Relaxed structures from a DFT study of Bi on N's site in free-standing monolayer h-BN

They can include metastable forms and reference structures, such as a clean host or a free molecule. Learned potentials proposed many of the starting structures, and made any amorphous part.

A slab (B81BiN80, charge +2, net moment 2 μB), relaxed in r2SCAN+rVV10:
162
Lattice="22.4948 0 0 -11.2474 19.4811 0 0 0 16" pbc="T T F"
N 9.999 1.443 6.645
N 12.498 1.443 6.63
B 11.248 2.166 6.627
B 13.745 2.166 6.641
N 11.246 3.608 6.621
N 13.745 3.608 6.617
B 12.494 4.33 6.61
B 14.991 4.333 6.639
N 12.495 5.774 6.609
N 14.994 5.774 6.617
B 11.245 6.496 6.64
B 13.744 6.496 6.606
B 16.241 6.497 6.643
N 13.745 7.939 6.61
N 16.245 7.939 6.624
B 12.494 8.659 6.639
B 14.994 8.661 6.613
N -4.998 10.101 6.64
N 14.995 10.103 6.623
B -6.249 10.822 6.632
N -6.248 12.265 6.647
B 7.504 0 6.715
B 10.002 -0.001 6.651
B 12.499 -0.001 6.655
B 14.998 0.002 6.735
N 7.501 1.443 6.726
N 14.996 1.444 6.695
B 8.751 2.165 6.683
B 16.236 2.169 6.749
N 8.747 3.608 6.692
N 16.241 3.61 6.706
B 9.997 4.33 6.655
N 9.996 5.773 6.667
N 17.491 5.776 6.712
B 8.747 6.494 6.722
N -3.75 7.938 6.71
N 8.747 7.937 6.739
N 11.245 7.938 6.657
B -5 8.66 6.652
B 9.997 8.659 6.707
N -2.497 10.098 6.715
N 9.997 10.102 6.735
N 12.495 10.103 6.663
B -3.747 10.822 6.667
B -1.247 10.819 6.744
B 11.246 10.824 6.715
B 13.746 10.823 6.652
N -3.747 12.264 6.659
N -1.247 12.262 6.715
N 13.746 12.267 6.686
B -7.497 12.984 6.679
B -4.996 12.985 6.655
B -2.497 12.984 6.679
B 0.003 12.986 6.735
B 12.496 12.984 6.746
N -7.497 14.428 6.72
N -4.997 14.429 6.672
N -2.496 14.428 6.671
N 0.004 14.428 6.711
B -6.245 15.147 6.713
B -1.245 15.15 6.681
B -3.746 15.15 6.672
B 1.253 15.15 6.729
N -3.747 16.594 6.684
N -1.246 16.594 6.667
N 1.254 16.594 6.704
B -4.992 17.313 6.733
B -2.496 17.315 6.671
B 0.004 17.316 6.671
B 2.504 17.317 6.728
N -2.497 18.759 6.67
N 0.003 18.759 6.65
N 2.504 18.76 6.698
B 6.262 2.166 6.805
N 6.249 3.608 6.821
B 7.501 4.332 6.757
B 17.482 4.338 6.775
N 7.497 5.772 6.769
B 6.251 6.494 6.83
B 18.737 6.501 6.76
N -1.251 7.93 6.846
N 6.248 7.936 6.83
B -2.501 8.656 6.753
B 7.498 8.659 6.79
N 0.001 10.095 6.805
N 4.999 10.099 6.849
N 7.498 10.101 6.804
B 1.25 10.819 6.814
B 3.75 10.822 6.845
B 6.25 10.822 6.832
B 8.747 10.823 6.784
N 1.252 12.263 6.78
N 3.751 12.265 6.827
N 6.25 12.267 6.842
N 8.749 12.267 6.818
N 11.247 12.267 6.757
B 2.502 12.986 6.795
B 5 12.988 6.837
B 7.5 12.988 6.848
B 9.999 12.985 6.816
N 2.503 14.43 6.773
N 5.003 14.433 6.839
N 12.497 14.431 6.808
B -8.743 15.14 6.796
B 3.753 15.153 6.8
N -6.246 16.593 6.76
N 3.755 16.597 6.787
B 5.001 17.319 6.84
N -4.995 18.758 6.762
N 5.004 18.764 6.826
B 17.491 0.006 6.92
N 5.01 1.441 6.889
N 17.486 1.448 6.874
N 18.728 3.618 6.946
B 5.007 4.332 6.913
N -2.509 5.779 6.887
N 4.999 5.77 6.899
B -1.258 6.495 6.937
B 3.752 6.494 6.943
N 1.247 7.927 6.924
N 3.748 7.932 6.903
B -0.001 8.656 6.86
B 2.499 8.654 6.895
B 4.999 8.657 6.861
N 2.499 10.096 6.853
N 7.502 14.434 6.884
N 9.999 14.432 6.881
B 8.75 15.15 6.923
B 11.249 15.143 6.896
B 6.252 15.154 6.876
N -8.74 16.587 6.88
N 6.256 16.602 6.902
B -7.487 17.305 6.86
N -7.489 18.754 6.948
B -6.233 19.477 6.864
B 3.788 2.168 7.033
B 18.706 2.18 7.026
N 3.752 3.605 7.035
B 19.962 4.355 7.033
N 2.497 5.766 7.033
B 1.246 6.492 7.014
N 8.752 16.601 7.013
N 11.251 16.594 7.019
B 7.499 17.32 6.993
B 12.514 17.281 7.022
B 2.514 4.338 7.126
N -0.008 5.76 7.074
B 9.998 17.299 7.108
N 7.505 18.772 7.055
B -8.71 19.459 7.146
N 2.536 1.43 7.225
N -9.968 18.734 7.219
B 19.97 0.015 7.265
N 19.941 1.465 7.334
N -1.296 3.643 7.341
N 1.246 3.603 7.339
B -0.026 4.343 7.278
N 9.999 18.764 7.326
B 11.289 19.308 7.545
B 1.419 2.213 7.552
B 21.029 2.288 7.746
Bi -0.016 1.445 9.394

A slab (B81BiN80, charge +2), relaxed in r2SCAN+rVV10:
162
Lattice="22.4948 0 0 -11.2474 19.4811 0 0 0 16" pbc="T T F"
B 9.997 0.001 6.729
B 12.492 0 6.687
B 14.987 0 6.69
N 9.999 1.444 6.707
N 12.496 1.444 6.687
N 14.993 1.444 6.712
B 8.754 2.167 6.721
B 11.248 2.167 6.691
B 13.741 2.167 6.704
N 8.754 3.61 6.698
N 11.251 3.609 6.691
N 13.749 3.609 6.726
B 7.509 4.335 6.713
B 10.004 4.332 6.689
B 12.498 4.332 6.712
N 7.505 5.776 6.694
N 10.003 5.775 6.69
N 12.501 5.774 6.731
B 6.26 6.5 6.711
B 8.755 6.497 6.686
B 11.252 6.497 6.714
N 6.253 7.94 6.694
N 8.753 7.94 6.688
N 11.252 7.939 6.732
B 5.005 8.662 6.716
B 7.504 8.661 6.686
B 10.003 8.66 6.713
N 5 10.102 6.701
N 7.502 10.103 6.687
N 10.002 10.103 6.73
B 3.75 10.821 6.723
B 6.251 10.822 6.686
B 8.751 10.822 6.71
N 3.747 12.263 6.705
N 6.249 12.264 6.683
N 8.751 12.266 6.723
B 2.497 12.984 6.725
B 4.997 12.983 6.684
B 7.498 12.981 6.701
N 2.496 14.428 6.705
N 4.997 14.427 6.675
N 7.497 14.426 6.709
B 1.246 15.15 6.726
B 3.745 15.148 6.68
B 6.244 15.143 6.688
N 1.246 16.593 6.706
N 3.746 16.593 6.673
N 6.245 16.591 6.697
B -0.004 17.316 6.729
B 2.494 17.315 6.682
B 4.99 17.311 6.684
N -0.003 18.759 6.709
N 2.496 18.759 6.678
N 4.994 18.758 6.698
B 7.5 0.004 6.817
N 7.503 1.445 6.773
N 17.486 1.441 6.809
B 6.265 2.172 6.813
B 16.23 2.168 6.772
N 6.258 3.612 6.769
N 16.248 3.608 6.816
B 5.021 4.342 6.825
B 14.993 4.332 6.78
N 5.008 5.778 6.766
N 15 5.773 6.811
B 3.764 6.505 6.808
B 13.748 6.495 6.779
N 3.753 7.939 6.767
N 13.75 7.938 6.803
B 2.504 8.658 6.809
B 12.499 8.659 6.777
N 2.499 10.098 6.773
N 12.5 10.103 6.803
B 1.25 10.82 6.804
B 11.25 10.822 6.779
N -1.252 12.262 6.85
N 1.247 12.262 6.773
N 11.249 12.268 6.811
B -0.002 12.986 6.798
B 9.999 12.982 6.779
N -0.004 14.428 6.772
N 9.999 14.431 6.815
B 8.743 15.136 6.77
B -1.252 15.151 6.8
N -1.254 16.595 6.777
N 8.741 16.586 6.806
B -2.502 17.318 6.81
B 7.485 17.3 6.765
N -2.503 18.761 6.781
N 7.486 18.752 6.817
B 6.228 19.477 6.766
N 5.012 1.449 6.924
B 18.702 2.168 6.949
B 17.485 4.333 6.917
N 2.512 5.781 6.92
N 17.499 5.769 6.936
B 16.243 6.495 6.876
N 1.253 7.931 6.9
N 16.248 7.935 6.886
B -4.999 8.657 6.92
B 0.004 8.657 6.92
B 14.997 8.66 6.852
N -4.998 10.099 6.916
N -2.498 10.095 6.921
N 0 10.095 6.867
N 14.998 10.102 6.872
B -6.249 10.822 6.903
B -3.749 10.822 6.914
B -1.249 10.82 6.881
B 13.749 10.822 6.853
N -6.25 12.268 6.918
N -3.751 12.265 6.902
N 13.747 12.268 6.888
B -7.499 12.988 6.923
B -5 12.988 6.916
B -2.501 12.986 6.869
B 12.497 12.983 6.877
N -5.004 14.434 6.925
N -2.504 14.431 6.852
N 12.496 14.434 6.938
B 11.245 15.14 6.917
B -3.751 15.154 6.885
N -3.755 16.599 6.874
B -4.998 17.321 6.927
B 9.979 17.276 6.947
N -5.003 18.765 6.908
B 5.009 0.009 6.986
N 3.772 3.621 6.976
N 18.747 3.602 7.021
B 1.263 6.498 6.98
B 18.743 6.493 6.995
N -3.746 7.929 6.962
N -1.245 7.925 6.985
B -2.498 8.655 6.959
N -7.503 14.436 6.966
B 13.745 15.149 6.998
B -6.251 15.154 6.964
N -6.257 16.604 6.991
N 11.243 16.598 7.021
B 8.703 19.454 6.987
N 19.964 1.423 7.071
B 3.796 2.187 7.06
B 2.542 4.359 7.058
N -2.494 5.761 7.095
N 0.01 5.758 7.116
B -1.244 6.492 7.069
N -8.755 16.605 7.098
B -7.498 17.322 7.074
N 9.965 18.74 7.072
N -7.507 18.775 7.12
B 19.978 4.335 7.154
B 12.494 17.298 7.156
B 2.53 0.027 7.305
N -1.235 3.586 7.346
B 0.039 4.343 7.301
N -10.01 18.782 7.35
N 2.558 1.472 7.369
B 21.075 2.186 7.423
N 1.304 3.646 7.368
B 11.179 19.321 7.431
B 1.47 2.293 7.768
Bi -0.043 1.417 9.327

A slab (B81BiN80), relaxed in r2SCAN+rVV10:
162
Lattice="22.4948 0 0 -11.2474 19.4811 0 0 0 16" pbc="T T F"
B 11.248 2.164 6.641
N 11.248 3.607 6.628
B 9.997 4.328 6.629
B 12.498 4.328 6.629
N 9.997 5.772 6.617
N 12.498 5.772 6.618
B 8.747 6.493 6.627
B 11.248 6.493 6.611
B 13.748 6.493 6.628
N 8.748 7.936 6.618
N 11.248 7.937 6.606
N 13.748 7.936 6.619
B 7.498 8.658 6.63
B 9.998 8.658 6.612
B 12.498 8.658 6.612
B 14.998 8.658 6.631
N 7.498 10.101 6.629
N 9.998 10.102 6.619
N 12.498 10.102 6.62
N 14.997 10.101 6.63
B -6.248 10.823 6.644
B 6.248 10.823 6.642
B 8.748 10.823 6.632
B 11.248 10.824 6.63
B 13.747 10.823 6.633
B 7.494 0 6.719
B 9.996 0 6.661
B 12.499 0 6.66
B 15.002 0 6.717
N 7.496 1.443 6.707
N 9.997 1.443 6.651
N 12.498 1.443 6.651
N 14.999 1.443 6.706
B 8.747 2.164 6.667
B 13.749 2.164 6.666
N 6.247 3.607 6.74
N 8.747 3.607 6.651
N 13.748 3.607 6.652
N 16.248 3.607 6.74
B 7.497 4.328 6.677
B 14.999 4.328 6.677
N 4.998 5.771 6.741
N 7.497 5.771 6.655
N 14.998 5.771 6.656
N 17.497 5.771 6.741
B 6.247 6.492 6.678
B 16.248 6.492 6.678
N -3.748 7.935 6.71
N 3.748 7.935 6.71
N 6.248 7.936 6.652
N 16.248 7.936 6.653
B -4.997 8.657 6.669
B -2.497 8.654 6.722
B 2.498 8.654 6.722
B 4.998 8.657 6.668
N -4.998 10.101 6.654
N -2.498 10.098 6.684
N 0 10.098 6.701
N 2.499 10.098 6.683
N 4.998 10.101 6.653
B -3.748 10.822 6.663
B -1.249 10.821 6.683
B 1.25 10.821 6.682
B 3.749 10.822 6.663
N -6.249 12.267 6.654
N -3.749 12.266 6.658
N -1.249 12.265 6.665
N 1.25 12.265 6.665
N 3.75 12.266 6.657
N 6.249 12.267 6.653
N 8.748 12.267 6.655
N 11.248 12.267 6.66
N 13.747 12.267 6.656
B -7.498 12.989 6.671
B -4.999 12.989 6.663
B -2.499 12.987 6.661
B 0 12.987 6.662
B 2.5 12.987 6.661
B 5 12.989 6.662
B 7.499 12.989 6.669
B 9.998 12.989 6.681
B 12.497 12.989 6.682
N -7.499 14.432 6.712
N -5.001 14.433 6.683
N -2.5 14.431 6.664
N 0 14.431 6.657
N 2.501 14.431 6.664
N 5.002 14.433 6.681
N 7.5 14.432 6.709
N 9.998 14.432 6.743
N 12.497 14.432 6.744
B -6.251 15.156 6.721
B -3.751 15.153 6.681
B -1.25 15.152 6.661
B 1.251 15.152 6.661
B 3.751 15.153 6.68
B 6.252 15.156 6.719
N -3.752 16.597 6.699
N -1.251 16.596 6.663
N 1.251 16.596 6.663
N 3.753 16.597 6.697
B -2.501 17.317 6.68
B 0 17.317 6.66
B 2.502 17.317 6.679
N -2.503 18.76 6.681
N 0 18.76 6.656
N 2.503 18.76 6.68
B 6.248 2.165 6.767
B 16.247 2.165 6.766
B 4.999 4.329 6.808
B 17.497 4.329 6.808
B -3.749 6.493 6.769
B 3.749 6.493 6.769
N -1.248 7.93 6.779
N 1.248 7.93 6.779
B 0 8.654 6.755
B -8.748 15.152 6.77
B 8.749 15.152 6.768
B 11.248 15.152 6.81
N -6.254 16.6 6.777
N 6.254 16.6 6.775
B -5.002 17.319 6.752
B 5.003 17.319 6.75
N -5.006 18.762 6.776
N 5.006 18.762 6.774
B 4.994 0.001 6.887
B 17.501 0.001 6.885
N 5.001 1.444 6.875
N 17.494 1.444 6.873
N -2.501 5.774 6.877
N 2.501 5.774 6.877
B -1.248 6.489 6.89
B 1.249 6.489 6.89
N -8.747 16.593 6.876
N 8.748 16.593 6.874
B -7.502 17.32 6.888
B 7.502 17.32 6.886
B 3.765 2.167 7.037
B 18.73 2.167 7.035
N 3.756 3.611 6.965
N 18.74 3.611 6.964
B 2.509 4.342 7.038
B 19.986 4.341 7.037
N 0 5.762 7.006
N 11.248 16.588 6.964
B 9.992 17.302 7.035
B 12.503 17.302 7.037
N -7.507 18.764 7.004
N 7.507 18.765 7.002
N 2.54 1.453 7.338
N 19.955 1.453 7.338
N -1.278 3.637 7.339
N 1.279 3.637 7.34
B 0 4.337 7.265
N -9.986 18.72 7.338
N 9.987 18.72 7.336
B -8.741 19.477 7.263
B 8.742 19.477 7.261
B 1.434 2.27 7.777
B 21.061 2.271 7.777
B 11.247 19.268 7.776
Bi -0.001 1.442 9.394

A slab (B81BiN80, charge +1, net moment 1 μB), relaxed in r2SCAN+rVV10:
162
Lattice="22.4948 0 0 -11.2474 19.4811 0 0 0 16" pbc="T T F"
B 11.247 2.166 6.65
N 11.25 3.609 6.643
B 10.002 4.332 6.64
N 10.001 5.774 6.634
B 8.753 6.497 6.635
N 6.252 7.939 6.649
N 8.752 7.939 6.632
B 7.503 8.66 6.634
B 10.001 8.66 6.649
N 7.501 10.103 6.636
B 6.25 10.822 6.641
N 6.249 12.265 6.646
B 9.996 0.001 6.681
B 12.493 0 6.659
B 14.99 0 6.696
N 7.5 1.445 6.729
N 9.998 1.444 6.662
N 12.497 1.444 6.655
N 14.994 1.443 6.705
B 8.752 2.167 6.677
B 13.742 2.166 6.677
N 6.255 3.611 6.74
N 8.751 3.609 6.654
N 13.749 3.609 6.683
B 7.506 4.333 6.676
B 12.498 4.332 6.661
B 14.994 4.332 6.731
N 5.005 5.776 6.738
N 7.503 5.775 6.652
N 12.5 5.773 6.667
N 14.999 5.772 6.738
B 6.257 6.498 6.673
B 11.25 6.496 6.651
B 13.748 6.496 6.703
N 3.752 7.938 6.723
N 11.251 7.938 6.66
N 13.75 7.937 6.714
B 5.004 8.66 6.67
B 12.499 8.659 6.693
B 14.997 8.659 6.748
N 2.499 10.097 6.714
N 5 10.101 6.653
N 10.001 10.103 6.664
N 12.499 10.103 6.713
B 1.25 10.82 6.734
B 3.749 10.821 6.672
B 8.751 10.822 6.656
B 11.25 10.822 6.702
B 13.748 10.823 6.748
N 1.248 12.262 6.706
N 3.748 12.263 6.659
N 8.75 12.267 6.678
N 11.249 12.268 6.737
B -0.002 12.985 6.721
B 2.497 12.984 6.675
B 4.997 12.984 6.652
B 7.498 12.982 6.671
B 9.999 12.984 6.728
N -0.003 14.429 6.704
N 2.497 14.428 6.666
N 4.998 14.429 6.66
N 7.498 14.428 6.701
B 1.246 15.15 6.678
B 3.746 15.149 6.663
B 6.245 15.146 6.692
B -1.253 15.151 6.724
N -1.254 16.595 6.711
N 1.247 16.594 6.669
N 3.747 16.594 6.671
N 6.247 16.593 6.73
B -2.502 17.318 6.74
B -0.003 17.316 6.681
B 2.495 17.315 6.666
B 4.992 17.313 6.708
N -2.503 18.761 6.722
N -0.003 18.76 6.668
N 2.498 18.759 6.666
N 4.996 18.759 6.732
B 7.499 0.003 6.762
N 17.487 1.441 6.844
B 6.261 2.171 6.78
B 16.234 2.167 6.771
N 16.248 3.607 6.784
B 5.016 4.339 6.803
B 3.761 6.501 6.776
B 16.245 6.495 6.787
N 1.252 7.93 6.839
N 16.249 7.935 6.78
B -4.998 8.657 6.806
B 0.003 8.656 6.84
B 2.502 8.657 6.755
N -4.998 10.099 6.793
N -2.499 10.095 6.808
N 0 10.095 6.783
N 14.998 10.102 6.758
B -6.248 10.823 6.78
B -3.749 10.821 6.794
B -1.25 10.82 6.782
N -6.25 12.267 6.794
N -3.751 12.265 6.784
N -1.252 12.262 6.754
N 13.747 12.268 6.78
B -7.499 12.988 6.808
B -5 12.988 6.796
B -2.501 12.986 6.765
B 12.498 12.985 6.787
N -5.004 14.434 6.811
N -2.503 14.431 6.756
N 9.999 14.432 6.782
B 8.744 15.139 6.768
B -3.752 15.153 6.786
N -3.755 16.598 6.788
N 8.741 16.588 6.842
B -5 17.32 6.845
B 7.487 17.304 6.822
N -5.004 18.765 6.844
B 6.233 19.477 6.823
B 5.005 0.007 6.938
N 5.009 1.449 6.896
B 17.489 4.333 6.87
N 2.51 5.779 6.894
N 17.499 5.769 6.852
B -3.751 6.493 6.898
B 1.26 6.495 6.935
N -3.746 7.931 6.852
N -1.246 7.926 6.893
B -2.498 8.655 6.851
N -7.502 14.436 6.854
N 12.496 14.434 6.853
B 11.247 15.144 6.869
B -8.749 15.15 6.9
B -6.251 15.155 6.854
N -6.256 16.604 6.897
N 7.49 18.754 6.903
B 3.789 2.182 7.046
B 18.708 2.167 6.988
N 3.769 3.619 6.965
N 18.745 3.605 6.994
B 2.534 4.355 7.044
N -2.495 5.764 7
B -1.245 6.491 6.988
N -8.753 16.602 7.002
N 11.245 16.596 6.994
B -7.498 17.322 6.992
B 9.981 17.282 6.987
B 19.983 4.337 7.095
N 0.008 5.759 7.065
B 12.497 17.301 7.097
N -7.507 18.773 7.068
B 8.71 19.458 7.103
N 19.959 1.429 7.181
N 9.967 18.733 7.181
B 2.523 0.018 7.279
N -1.246 3.602 7.324
B 0.029 4.342 7.277
N -10.002 18.765 7.327
N 2.555 1.467 7.356
N 1.299 3.644 7.355
B 21.071 2.211 7.53
B 11.199 19.307 7.535
B 1.466 2.29 7.772
Bi -0.009 1.436 9.368

A slab (B81BiN80), relaxed in HSE06:
162
Lattice="22.4557 0 0 -11.2278 19.4472 0 0 0 16" pbc="T T F"
N 11.228 7.923 6.546
B 11.228 2.16 6.641
N 11.228 3.601 6.61
B 9.979 4.321 6.608
B 12.477 4.321 6.61
N 7.484 5.761 6.648
N 9.98 5.761 6.577
N 12.476 5.761 6.578
B 8.731 6.482 6.593
B 11.228 6.482 6.561
B 13.725 6.481 6.594
N 6.236 7.922 6.636
N 8.732 7.923 6.568
N 13.724 7.923 6.568
N 16.22 7.921 6.635
B 7.484 8.643 6.591
B 9.98 8.644 6.553
B 12.476 8.644 6.553
B 14.972 8.643 6.59
N -4.989 10.083 6.628
N 4.989 10.083 6.632
N 7.484 10.084 6.585
N 9.98 10.085 6.561
N 12.476 10.085 6.56
N 14.971 10.084 6.581
B -6.237 10.805 6.607
B -3.741 10.802 6.645
B 3.741 10.802 6.65
B 6.237 10.805 6.612
B 8.732 10.806 6.585
B 11.228 10.807 6.576
B 13.723 10.806 6.582
N -6.238 12.246 6.624
N -3.743 12.244 6.636
N -1.248 12.243 6.648
N 3.743 12.244 6.642
N 6.238 12.246 6.632
N 8.733 12.247 6.626
N 11.228 12.248 6.625
N 13.723 12.247 6.621
B -4.991 12.967 6.646
B -2.495 12.964 6.645
B 0 12.964 6.647
B 2.495 12.964 6.649
N 0 14.405 6.644
B 9.979 0 6.677
B 12.477 0 6.681
N 9.979 1.44 6.66
N 12.477 1.44 6.664
B 8.731 2.16 6.684
B 13.724 2.16 6.692
N 8.731 3.601 6.653
N 13.725 3.601 6.658
B 7.483 4.321 6.691
B 14.972 4.321 6.697
N 14.972 5.761 6.651
B 6.236 6.481 6.683
B 16.22 6.481 6.685
N -3.742 7.921 6.729
N 3.742 7.921 6.729
B -4.988 8.642 6.66
B -2.493 8.639 6.741
B 2.493 8.639 6.742
B 4.989 8.642 6.662
N -2.494 10.08 6.681
N 0 10.079 6.709
N 2.494 10.08 6.683
B -1.247 10.801 6.678
B 1.247 10.801 6.68
N 1.248 12.243 6.65
B -7.485 12.967 6.651
B 4.991 12.967 6.654
B 7.485 12.967 6.659
B 9.98 12.968 6.666
B 12.475 12.968 6.663
N -7.486 14.408 6.72
N -4.993 14.408 6.684
N -2.496 14.406 6.654
N 2.496 14.406 6.661
N 4.993 14.408 6.696
N 7.486 14.407 6.731
B -6.24 15.13 6.741
B -3.744 15.127 6.687
B -1.248 15.126 6.654
B 1.248 15.126 6.658
B 3.744 15.127 6.698
N -3.746 16.568 6.725
N -1.249 16.567 6.667
N 1.249 16.567 6.671
N 3.746 16.568 6.737
B -2.497 17.287 6.7
B 0 17.287 6.668
B 2.497 17.287 6.709
N -2.498 18.728 6.708
N 0 18.727 6.668
N 2.498 18.728 6.718
B 7.481 0 6.764
B 14.974 0 6.777
N 7.484 1.441 6.75
N 14.972 1.441 6.762
B 6.239 2.161 6.821
B 16.217 2.161 6.834
N 6.237 3.601 6.785
N 16.218 3.601 6.795
N 4.99 5.761 6.777
N 17.466 5.761 6.782
B -3.743 6.482 6.811
B 3.743 6.482 6.807
N -1.246 7.916 6.818
N 1.246 7.916 6.818
B 0 8.639 6.784
N 9.981 14.407 6.762
N 12.475 14.407 6.758
B -8.733 15.126 6.796
B 6.24 15.13 6.754
B 8.733 15.126 6.805
B 11.228 15.126 6.84
N -6.242 16.571 6.824
N 6.242 16.57 6.84
B -4.993 17.288 6.798
B 4.993 17.288 6.813
N -4.996 18.729 6.836
N 4.995 1.441 6.942
B 4.991 4.322 6.857
B 17.465 4.322 6.866
N -2.498 5.765 6.936
N 2.498 5.765 6.932
B -1.246 6.478 6.944
B 1.246 6.478 6.942
N -8.731 16.563 6.927
N 8.731 16.562 6.938
B -7.488 17.29 6.944
N 4.996 18.728 6.852
B 4.987 0.001 6.954
B 17.469 0.001 6.971
N 17.461 1.441 6.959
N 3.751 3.606 7.026
N 18.705 3.606 7.039
N 11.228 16.557 7.018
B 7.488 17.289 6.96
B 3.761 2.164 7.104
B 18.695 2.164 7.119
B 2.506 4.335 7.1
B 19.949 4.336 7.108
N 0 5.753 7.067
B 9.974 17.27 7.102
B 12.482 17.27 7.096
N -7.492 18.731 7.072
N 7.492 18.731 7.088
B 0 4.33 7.331
B -8.725 19.443 7.331
B 8.726 19.443 7.345
N 2.538 1.451 7.406
N 19.918 1.452 7.421
N -1.278 3.633 7.412
N 1.279 3.633 7.405
N -9.968 18.683 7.407
N 9.969 18.683 7.414
B 1.434 2.269 7.844
B 11.23 19.231 7.848
B 21.024 2.269 7.852
Bi 0.006 1.441 9.454

A slab (B81BiN80, charge -1, net moment 1 μB), relaxed in r2SCAN+rVV10:
162
Lattice="22.4948 0 0 -11.2474 19.4811 0 0 0 16" pbc="T T F"
N 8.747 7.936 6.644
N 11.248 7.937 6.64
N 13.748 7.936 6.644
B -4.994 8.654 6.645
B 4.994 8.654 6.645
B 7.495 8.657 6.638
B 9.997 8.659 6.636
B 12.499 8.659 6.636
B 15 8.657 6.638
N -4.997 10.1 6.611
N -2.498 10.099 6.607
N 0 10.1 6.609
N 2.499 10.099 6.608
N 4.998 10.1 6.613
N 7.498 10.102 6.622
N 9.998 10.103 6.632
N 12.498 10.103 6.631
N 14.998 10.102 6.621
B -6.247 10.824 6.615
B -3.747 10.821 6.601
B -1.249 10.82 6.597
B 1.249 10.82 6.597
B 3.748 10.821 6.603
B 6.247 10.824 6.617
B 8.748 10.826 6.634
B 11.248 10.828 6.642
B 13.748 10.826 6.632
N -6.249 12.267 6.621
N -3.749 12.266 6.594
N -1.249 12.265 6.581
N 1.25 12.265 6.582
N 3.749 12.266 6.596
N 6.249 12.267 6.623
B -4.999 12.99 6.617
B -2.499 12.987 6.592
B 0 12.986 6.584
B 2.5 12.987 6.594
B 5 12.99 6.62
N -4.999 14.432 6.643
N -2.499 14.431 6.608
N 0 14.43 6.597
N 2.5 14.431 6.611
N 5 14.432 6.647
B -3.75 15.154 6.642
B -1.25 15.152 6.615
B 1.25 15.152 6.616
B 3.751 15.154 6.646
N -1.25 16.595 6.643
N 1.25 16.595 6.645
B 7.493 -0.001 6.743
B 9.996 -0.001 6.697
B 12.499 -0.001 6.699
B 15.002 -0.001 6.75
N 9.997 1.442 6.708
N 12.498 1.442 6.71
B 8.743 2.162 6.726
B 11.248 2.162 6.705
B 13.752 2.162 6.73
N 8.746 3.606 6.717
N 11.248 3.606 6.698
N 13.749 3.606 6.72
B 7.491 4.325 6.735
B 9.995 4.327 6.695
B 12.5 4.326 6.696
B 15.005 4.325 6.738
N 7.496 5.77 6.702
N 9.997 5.771 6.673
N 12.498 5.771 6.674
N 15 5.77 6.703
B 6.241 6.489 6.703
B 8.744 6.491 6.671
B 11.248 6.492 6.661
B 13.751 6.491 6.672
B 16.254 6.488 6.704
N -3.746 7.933 6.674
N -1.248 7.934 6.699
N 1.248 7.934 6.699
N 3.747 7.933 6.674
N 6.246 7.935 6.655
N 16.249 7.935 6.655
B -2.495 8.652 6.657
B 0 8.653 6.668
B 2.496 8.652 6.657
N 8.749 12.269 6.654
N 11.248 12.27 6.671
N 13.747 12.269 6.652
B -7.499 12.994 6.655
B 7.499 12.994 6.658
B 9.998 12.997 6.693
B 12.497 12.997 6.692
N -7.499 14.434 6.699
N 7.5 14.435 6.702
B -6.251 15.158 6.697
B 6.251 15.158 6.702
N -3.749 16.595 6.678
N 3.75 16.595 6.683
B -5.002 17.319 6.737
B -2.501 17.317 6.674
B 0 17.316 6.656
B 2.502 17.317 6.678
B 5.003 17.319 6.743
N -2.5 18.759 6.701
N 0 18.759 6.681
N 2.501 18.759 6.706
N 7.495 1.442 6.754
N 15 1.442 6.761
B 6.238 2.161 6.805
B 16.257 2.16 6.811
N 6.245 3.606 6.79
N 16.25 3.605 6.795
B 4.986 4.322 6.835
B 17.509 4.322 6.838
N -2.495 5.769 6.831
N 2.496 5.769 6.83
N 4.995 5.769 6.76
N 17.5 5.769 6.762
B -3.74 6.485 6.752
B -1.244 6.486 6.811
B 1.245 6.486 6.811
B 3.74 6.486 6.751
N 9.998 14.435 6.76
N 12.497 14.435 6.758
B -8.75 15.164 6.77
B 8.75 15.164 6.772
B 11.248 15.167 6.825
N -6.249 16.597 6.755
N 6.249 16.597 6.76
N -5 18.759 6.775
N 5.001 18.759 6.783
B 4.991 -0.001 6.868
B 17.505 -0.001 6.874
N 4.995 1.441 6.876
N 17.5 1.441 6.882
N 0 5.772 6.902
N -8.748 16.599 6.859
N 8.749 16.599 6.862
B -7.502 17.324 6.856
B 7.502 17.324 6.86
N -7.499 18.76 6.947
B 3.735 2.156 7.006
B 18.76 2.156 7.009
N 3.748 3.607 6.958
N 18.748 3.607 6.96
B -2.485 4.322 6.987
B 2.485 4.323 6.986
N 11.248 16.596 6.962
B -9.997 17.332 7.005
B 9.997 17.332 7.007
N 7.499 18.759 6.952
B 0 4.328 7.123
B 2.497 0.002 7.151
B 19.999 0.002 7.153
N 2.51 1.442 7.217
N 19.986 1.442 7.218
N -1.253 3.621 7.203
N 1.254 3.621 7.203
N -9.99 18.749 7.226
N 9.991 18.749 7.227
B 1.316 2.208 7.612
B 21.18 2.208 7.613
B 11.248 19.4 7.627
Bi 0.001 1.455 9.419
